Relaxed structures: Pt3Hf on amorphous HfSiO4

The learned potential PET-MAD made the oxide and the electrode by melting and quenching. DFT then relaxed the atoms toward forces of 0.1 eV/Å.

A periodic stack of oxide and electrode (Hf37O76Pt54Si19), relaxed in r2SCAN:
186
Lattice="10.5 0 0 0 10.5 0 0 0 26.7081" pbc="T T T"
Si 3.426 4.979 0.08
O 7.045 6.197 0.147
Si 6.185 7.587 0.146
O 3.049 9.205 0.103
Si 2.636 0.272 0.219
Si 6.627 4.631 0.244
O 2.96 6.541 0.274
O 7.137 8.784 0.607
O 10.374 6.818 0.724
Si 10.125 0.547 0.875
O 6.488 1.093 0.868
O 3.749 1.107 1.027
Si 3.408 7.91 1.054
O 1.279 0.553 1.171
O 4.995 7.622 1.266
O 3.011 4.227 1.465
O 7.229 4.046 1.621
O 9.787 1.893 1.724
O 9.407 9.857 1.663
Si 5.139 1.191 1.836
Hf 7.493 9.935 2.132
O 0.114 4.087 2.234
O 2.665 8.232 2.429
Hf 0.094 6.045 2.505
Hf 8.668 3.353 2.745
O 5.378 10.282 2.666
O 5.021 2.382 2.875
Hf 1.011 2.075 2.995
Si 2.996 4.611 3.022
O 7.787 1.279 3.254
O 2 5.854 3.254
O 8.961 5.327 3.627
O 2.514 3.221 3.757
O 4.378 4.87 3.828
O 7.228 8.8 3.816
O 0.252 7.567 3.932
O 1.302 0.61 4.137
O 4.664 7.649 4.287
O 10.084 2.645 4.353
Hf 2.479 7.806 4.385
O 7.469 3.382 4.555
Hf 5.178 9.588 4.583
Si 7.322 1.738 4.741
Hf 4.45 2.801 4.799
O 3.296 9.617 5.026
O 5.837 1.198 5.108
Si 7.456 8.249 5.366
Hf 4.891 6.013 5.524
O 7.092 6.624 5.524
Si 10.325 7.812 5.504
Hf 8.543 5.112 5.551
O 2.956 6.376 5.744
O 8.959 8.649 5.75
O 8.388 1.277 5.857
O 3.288 1.742 5.945
Si 9.732 2.215 5.925
O 1.131 8.659 5.939
Hf 1.948 0.314 6.067
O 5.267 4.097 6.065
O 9.979 6.335 6.077
O 6.304 9.041 6.155
O 0.392 1.42 6.639
O 9.334 3.627 6.616
Pt 3.55 6.583 7.927
Pt 4.604 0.665 8.305
Pt 5.41 4.356 8.382
Pt 6.764 2.139 8.838
Pt 2.025 10.059 8.79
Pt 6.366 6.792 8.959
Pt 9.178 0.833 9.127
Pt 9.165 3.484 9.145
Pt 1.292 7.518 9.228
Hf 4.272 8.67 9.207
Pt 6.834 9.702 9.192
Pt 9.352 8.742 9.28
Pt 9.1 6.131 9.386
Pt 0.983 1.998 9.741
Pt 1.04 4.833 9.67
Hf 3.924 5.397 10.22
Hf 7.116 4.442 10.426
Hf 3.43 1.13 10.522
Hf 7.413 1.08 11.115
Hf 7.706 7.755 11.131
Hf 0.099 10.199 11.124
Pt 2.618 3.483 11.407
Pt 2.549 9.032 11.418
Hf 0.521 6.681 11.543
Pt 5.016 7.568 11.535
Hf 10.133 3.376 11.673
Pt 5.266 10.151 11.766
Pt 5.194 2.67 12.081
Pt 5.846 5.305 12.677
Pt 8.759 5.698 12.686
Pt 3.163 6.076 12.744
Pt 7.761 3.136 12.812
Pt 9.342 8.463 13.108
Pt 9.146 0.791 13.163
Pt 3.535 0.984 13.49
Pt 1.1 2.149 13.513
Pt 0.967 4.813 13.6
Pt 1.093 10.038 13.684
Pt 6.54 7.976 13.772
Pt 6.496 0.679 13.906
Hf 3.837 8.661 13.873
Pt 1.274 7.455 14.023
Hf 3.636 3.799 14.086
Pt 6.15 3.486 14.862
Pt 9.54 3.428 14.958
Pt 8.634 6.696 15.236
Pt 3.271 6.33 15.546
Hf 7.812 9.427 15.631
Hf 6.14 6.066 15.81
Pt 2.731 10.203 15.845
Hf 0.014 1.044 15.923
Pt 2.394 2.377 15.949
Pt 10.472 8.805 15.884
Hf 5.007 1.21 16.093
Hf 0.529 5.668 16.148
Pt 7.883 1.629 16.213
Pt 5.063 8.717 16.268
Pt 4.263 4.111 16.945
Pt 7.01 3.96 17.364
Pt 0.237 3.407 17.497
Hf 2.584 8.106 17.54
Pt 8.907 5.631 17.661
Pt 7.2 7.679 17.687
Pt 9.212 10.145 17.864
Pt 6.603 10.308 17.942
Pt 4.689 6.58 18.067
Pt 2.158 5.358 18.185
Pt 0.167 7.612 18.249
Pt 1.275 10.477 18.201
Pt 3.987 10.372 18.328
Pt 5.425 2.208 18.502
Hf 2.779 2.31 18.591
O 9.096 5.189 19.945
Hf 0.163 3.98 20.228
O 9.075 7.882 20.311
O 9.953 2.201 20.381
O 2.218 2.911 20.424
O 6.789 6.348 20.745
Si 8.381 6.407 20.729
O 7.556 1.522 21.318
O 3.683 4.931 21.38
O 5.924 3.59 21.643
Si 9.05 2.028 21.723
Si 2.686 3.762 21.744
Si 9.719 8.032 21.842
O 0.806 8.181 21.928
Hf 5.501 5.514 22.009
O 1.2 4.477 22.063
Si 6.337 2.149 22.196
O 9.116 6.513 22.231
O 9.023 3.587 22.284
O 5.093 1.145 22.359
O 8.935 9.123 22.718
O 9.719 1.073 22.806
O 1.878 0.066 23.102
O 2.941 2.892 23.088
O 4.348 6.925 23.086
O 6.466 8.499 23.192
Hf 1.959 8.483 23.518
O 6.721 5.41 23.58
Hf 3.637 0.978 23.696
O 7.07 2.447 23.681
Si 5.07 8.108 23.903
Si 7.846 8.966 23.92
O 3.925 9.291 23.866
Hf 8.184 4.287 23.986
Hf 1.172 4.482 24.201
O 1.381 6.666 24.331
Hf 0.369 0.792 24.355
O 0.356 2.771 24.56
O 7.514 10.345 24.683
O 9.812 5.255 24.822
O 0.588 9.037 24.849
O 8.473 7.874 24.939
O 4.958 1.301 25.166
O 5.422 7.776 25.447
O 2.291 0.877 25.483
Hf 6.797 1.466 25.485
Hf 10.235 7.199 25.5
O 2.61 4.398 25.553
O 7.34 3.633 25.842
O 9.723 0.699 26.061
O 5.022 4.647 26.69

A periodic stack of oxide and electrode (Hf37O76Pt54Si19), relaxed in r2SCAN:
186
Lattice="10.5 0 0 0 10.5 0 0 0 26.1904" pbc="T T T"
O 5.536 6.396 0.213
O 8.955 8.09 0.214
O 9.613 0.454 0.445
Hf 5.949 2.932 0.405
O 6.441 0.881 0.574
O 4.148 10.233 0.589
O 1.795 8.459 0.814
O 4.138 4.21 0.89
O 6.242 8.84 0.851
Hf 2.204 0.128 1.176
O 9.032 5.871 1.313
O 2.101 6.071 1.366
Si 5.595 10.237 1.383
O 0.302 3.741 1.525
Si 5.691 7.407 1.474
O 2.622 1.958 1.695
Hf 2.202 3.905 1.846
Si 9.458 0.563 2.062
Hf 9.022 3.948 2.243
O 4.279 7.667 2.154
O 6.516 3.698 2.268
O 6.862 6.986 2.475
Hf 8.649 7.804 2.466
O 8.572 9.779 2.471
O 0.517 0.349 2.62
O 8.878 1.979 2.55
Hf 2.36 7.584 2.738
O 2.676 9.623 3.045
O 5.579 10.421 2.967
O 0.27 7.662 3.21
O 4.76 5.37 3.586
Si 5.767 4.075 3.702
O 2.107 4.161 3.759
O 9.475 4.776 3.962
O 4.952 2.796 4.305
Hf 1.582 0.1 4.435
O 8.629 7.955 4.468
O 2.914 6.918 4.553
O 6.849 4.597 4.761
Si 4.462 6.487 4.754
Si 10.206 7.911 4.77
Hf 5.176 9.793 4.769
O 5.319 7.862 4.871
O 1.347 1.943 4.963
Si 1.747 3.477 5.166
O 3.534 0.336 5.262
O 0.443 9.257 5.304
Si 9.849 5.14 5.506
O 0.009 6.623 5.676
O 0.56 4.175 5.979
Hf 4.498 2.037 6.104
O 5.973 0.425 6.171
O 3.045 3.592 6.184
O 4.772 5.745 6.214
O 8.666 4.935 6.568
Hf 6.703 4.792 6.721
O 6.309 2.84 6.769
Hf 3.294 5.198 7.62
Pt 1.39 9.567 7.871
Hf 6.876 1.203 8.003
Pt 9.483 0.868 8.496
Pt 1.583 1.667 8.528
Pt 7.827 6.58 8.549
Pt 1.569 6.937 8.554
Pt 7.78 9.23 8.612
Pt 3.862 8.527 8.68
Pt 1.034 4.267 8.844
Pt 4.227 1.81 8.896
Pt 5.065 4.397 9.258
Pt 8.874 3.551 9.35
Pt 10.143 8.659 9.603
Pt 5.557 10.245 9.954
Hf 5.949 7.545 10.117
Hf 2.463 10.218 10.12
Hf 9.931 6.03 10.179
Pt 6.607 2.374 10.402
Pt 3.475 6.368 10.362
Hf 2.787 3.508 10.597
Pt 0.057 2.017 10.727
Pt 7.181 5.124 10.759
Hf 8.537 0.159 10.879
Pt 1.485 7.836 11.458
Pt 4.76 4.606 12.113
Pt 4.58 1.851 12.238
Pt 9.321 8.377 12.154
Hf 8.7 3.479 12.262
Pt 6.669 9.115 12.264
Pt 3.984 9.693 12.272
Pt 1.993 1.168 12.413
Pt 1.039 3.661 12.647
Pt 4.742 7.184 12.594
Pt 7.096 1.304 12.827
Pt 10.206 5.877 12.777
Hf 7.382 6.465 13.059
Pt 9.946 1.216 13.328
Pt 2.49 5.842 13.3
Hf 0.94 9.373 13.55
Hf 3.279 3.266 14.221
Pt 6.054 3.893 14.292
Hf 4.897 0.336 14.563
Pt 3.266 8.448 14.601
Hf 8.146 10.009 14.669
Pt 8.825 4.841 14.84
Pt 9.498 7.622 14.815
Pt 6.108 8.171 14.764
Pt 2.227 0.919 15.106
Pt 8.065 2.282 15.144
Hf 4.582 5.972 15.118
Pt 0.522 3.168 15.403
Hf 1.164 6.033 15.595
Pt 10.144 0.586 16.097
Pt 1.139 8.878 16.23
Pt 4.38 2.241 16.512
Hf 7.604 6.55 16.518
Pt 6.481 0.624 16.71
Pt 3.661 10.062 16.878
Pt 6.648 3.721 17.047
Pt 3.18 4.602 16.955
Pt 3.204 7.352 17.066
Pt 8.465 9.31 17.274
Pt 5.793 8.649 17.411
Hf 9.112 2.801 17.485
Hf 1.795 1.93 17.553
Pt 10.078 7.132 17.59
Pt 0.632 4.544 17.785
Pt 5.317 5.969 17.822
Pt 8.716 5.086 18.586
Pt 9.988 0.807 18.782
Pt 7.386 7.273 18.977
O 2.44 1.861 19.507
O 4.641 3.326 19.734
Hf 6.413 4.185 19.821
O 3.259 8.569 19.941
O 4.708 0.597 20.079
Si 3.933 2 20.227
O 1.664 6.252 20.54
Si 2.936 7.229 20.738
O 7.156 2.695 20.752
O 4.295 6.32 20.802
O 9.66 1.422 21.013
Hf 1.093 1.739 21.178
O 1.151 3.714 21.411
Hf 3.881 9.865 21.385
O 1.795 10.254 21.611
Si 1.081 5.28 21.746
O 6.583 5.416 21.687
O 3.4 1.886 21.804
O 7.791 10.156 21.917
Hf 7.971 1.591 22.131
Si 5.023 5.71 22.113
O 10.05 5.698 22.064
O 5.492 8.948 22.122
O 4.471 4.241 22.333
O 2.773 7.909 22.287
O 7.783 7.578 22.681
Si 7.008 8.971 22.654
Hf 8.321 5.681 22.889
O 2.01 5.638 23.052
O 0.865 1.355 23.225
O 5.836 1.432 23.239
O 8.352 3.515 23.345
O 4.595 6.588 23.419
Hf 4.224 2.784 23.552
Si 2.951 6.835 23.633
Hf 1.56 9.831 23.567
O 3.621 10.256 23.639
O 10.211 9.328 24.073
O 8.483 1.225 24.268
O 6.924 9.455 24.297
O 2.448 3.046 24.481
Si 1.191 2.085 24.643
O 2.208 7.966 24.619
Hf 5.246 0.15 24.683
Si 8.78 2.768 24.754
O 8.528 5.895 24.829
O 5.325 4.263 24.924
O 10.364 2.899 25.1
Hf 8.806 9.829 25.243
O 3.123 6.029 25.323
O 1.595 0.661 25.435
O 4.643 1.907 25.412
O 0.419 6.453 25.653
Si 4.495 5.282 25.892
O 7.882 3.225 26.045
Si 9.358 6.527 26.04
Si 1.852 7.045 26.127

A periodic stack of oxide and electrode (Hf37O76Pt54Si19), relaxed in r2SCAN:
186
Lattice="10.5 0 0 0 10.5 0 0 0 26.9338" pbc="T T T"
O 9.354 3.043 0.04
Hf 1.727 8.579 0.112
O 3.804 9.37 0.228
Si 8.855 8.343 0.322
O 1.886 2.481 0.424
Hf 7.584 3.62 0.61
O 5.609 7.211 0.634
O 8.532 9.939 0.577
O 4.313 1.206 1.115
O 1.265 10.178 1.094
Hf 0.233 3.825 1.166
O 2.729 7.252 1.345
O 7.168 1.673 1.609
Si 7.643 0.093 1.745
O 8.626 7.472 1.651
Hf 2.212 1.155 1.891
Hf 4.805 8.462 1.9
O 5.715 3.946 2.027
O 8.859 4.517 1.998
O 6.262 9.827 2.131
O 0.719 5.64 2.393
O 0.526 2.265 2.568
Hf 5.352 2.049 2.748
Si 2.079 6.532 2.67
O 3.403 9.586 2.908
O 8.64 0.035 3.072
Hf 9.144 6.177 3.099
O 3.389 2.39 3.178
O 3.329 5.709 3.32
O 1.44 7.881 3.455
Hf 5.313 5.221 3.622
O 5.362 7.448 3.588
O 7.237 5.892 3.863
O 1.64 0.295 4.011
Si 2.253 9.215 3.991
O 8.711 8.009 4.286
Hf 10.344 1.603 4.362
O 6.081 3.385 4.403
Si 8.67 9.627 4.446
O 5.031 0.965 4.508
O 8.668 2.597 4.577
O 9.743 5.449 4.906
Hf 3.133 1.754 5.109
Hf 6.75 7.553 5.093
O 7.201 9.662 5.152
O 9.82 10.37 5.255
Si 7.326 2.969 5.385
O 1.168 2.574 5.493
O 2.73 8.81 5.459
O 5.345 5.99 5.839
O 3.581 3.45 5.891
O 2.283 5.993 6.052
O 5.326 8.58 6.201
Hf 5.718 0.159 6.284
O 7.678 4.297 6.3
Si 9.067 5.237 6.323
O 6.888 1.776 6.351
Hf 3.613 7.357 6.467
O 3.683 0.575 6.684
Hf 1.938 4.212 6.682
O 8.304 6.585 6.927
O 10.25 4.621 7.285
Hf 5.941 5.301 7.765
Pt 0.334 1.36 8.07
Pt 8.712 9.754 8.227
Pt 5.898 8.141 8.406
Hf 2.932 0.314 8.545
Pt 0.719 9.2 8.726
Pt 8.123 1.741 8.892
Pt 3.579 5.366 9.043
Hf 8.431 7.226 8.952
Pt 3.019 7.956 8.984
Pt 5.653 0.336 9.064
Pt 2.319 2.969 9.071
Pt 5.101 3.032 9.121
Hf 10.358 3.989 9.28
Pt 7.621 4.261 9.498
Pt 0.766 6.552 9.663
Hf 10.191 0.602 10.385
Pt 6.194 6.366 10.417
Pt 7.423 9.361 10.542
Hf 4.76 8.804 10.851
Pt 3.849 1.164 11.072
Pt 2.047 9.558 11.139
Hf 6.697 1.657 11.194
Pt 9.078 5.721 11.31
Pt 9.914 8.399 11.293
Pt 9.158 2.897 11.479
Hf 3.934 3.855 11.471
Pt 1.335 2.494 11.656
Pt 6.518 4.308 12.11
Hf 1.954 6.902 12.067
Pt 8.817 0.061 12.586
Pt 4.66 6.53 12.588
Hf 7.45 7.598 12.723
Pt 6.104 9.985 12.893
Pt 5.177 2.101 13.431
Hf 10.396 4.266 13.371
Pt 3.6 8.971 13.368
Hf 0.811 9.611 13.53
Pt 2.628 1.239 13.589
Pt 2.517 4.75 13.557
Pt 10.057 6.947 13.62
Pt 7.833 2.367 13.808
Pt 10.394 1.585 14.22
Pt 7.956 5.199 14.206
Pt 5.19 4.597 14.53
Pt 2.025 7.294 14.865
Hf 7.941 10.449 15.183
Pt 4.929 7.282 15.289
Pt 5.333 10.005 15.424
Pt 7.716 7.683 15.524
Pt 1.018 3.647 15.726
Pt 2.268 10.149 15.74
Hf 3.584 2.514 15.763
Pt 10.19 8.729 15.753
Pt 6.305 2.288 16.022
Pt 8.874 3.352 16.148
Pt 3.237 5.235 16.234
Hf 10.101 6.014 16.244
Hf 6.729 5.119 16.651
Hf 0.254 1.205 16.888
Pt 4.08 8.91 17.522
Pt 7.96 0.823 17.571
Pt 1.531 7.819 17.647
Pt 4.649 0.969 17.835
Hf 6.667 8.813 17.845
Pt 4.843 3.706 17.931
Pt 2.157 2.573 18.033
Pt 1.33 5.196 17.957
Pt 4.945 6.463 17.965
Pt 8.295 6.62 18.119
Pt 9.937 9.608 18.162
Pt 2.052 10.401 18.41
O 0.347 4.399 19.989
O 6.975 8.999 20.031
Hf 4.415 2.026 20.255
O 2.792 3.213 20.278
O 8.558 6.12 20.285
O 8.429 3.435 20.378
Si 9.358 4.722 20.621
O 5.133 0.265 21.006
O 5.92 2.995 21.018
Si 1.591 3.989 21.029
O 7.672 1.014 21.062
Si 6.652 10.245 21.111
Si 7.444 2.604 21.368
Hf 7.512 7.454 21.518
O 2.116 5.384 21.628
O 1.089 2.959 22.162
O 9.746 4.851 22.162
O 5.945 6.625 22.301
O 7.118 9.328 22.434
O 2.197 7.898 22.451
O 7.819 3.018 22.901
Si 2.15 6.36 22.911
O 8.866 7.173 22.917
O 3.6 2.577 23.019
O 1.85 0.632 23.081
Si 2.006 2.217 23.279
Si 9.681 5.847 23.416
Hf 2.743 9.439 23.54
O 3.606 6.008 23.639
Si 5.229 6.029 23.647
O 6.068 1.076 23.753
O 5.896 4.503 23.788
O 0.757 6.107 23.797
O 4.652 9.141 23.856
Si 7.461 3.926 24.194
O 8.642 5.03 24.419
Hf 6.332 9.822 24.38
Hf 4.874 2.529 24.548
O 1.558 2.803 24.721
O 5.797 6.818 24.939
O 1.991 8.851 25.152
O 3.851 0.998 25.437
O 6.943 3.063 25.481
O 3.785 3.697 25.799
Si 2.21 3.478 26.061
O 7.725 7.948 26.096
O 6.036 10.404 26.295
Si 6.58 6.783 26.376
O 1.303 4.701 26.623
Si 4.515 0.25 26.704
O 7.229 5.38 26.747
O 10.34 8.076 26.745
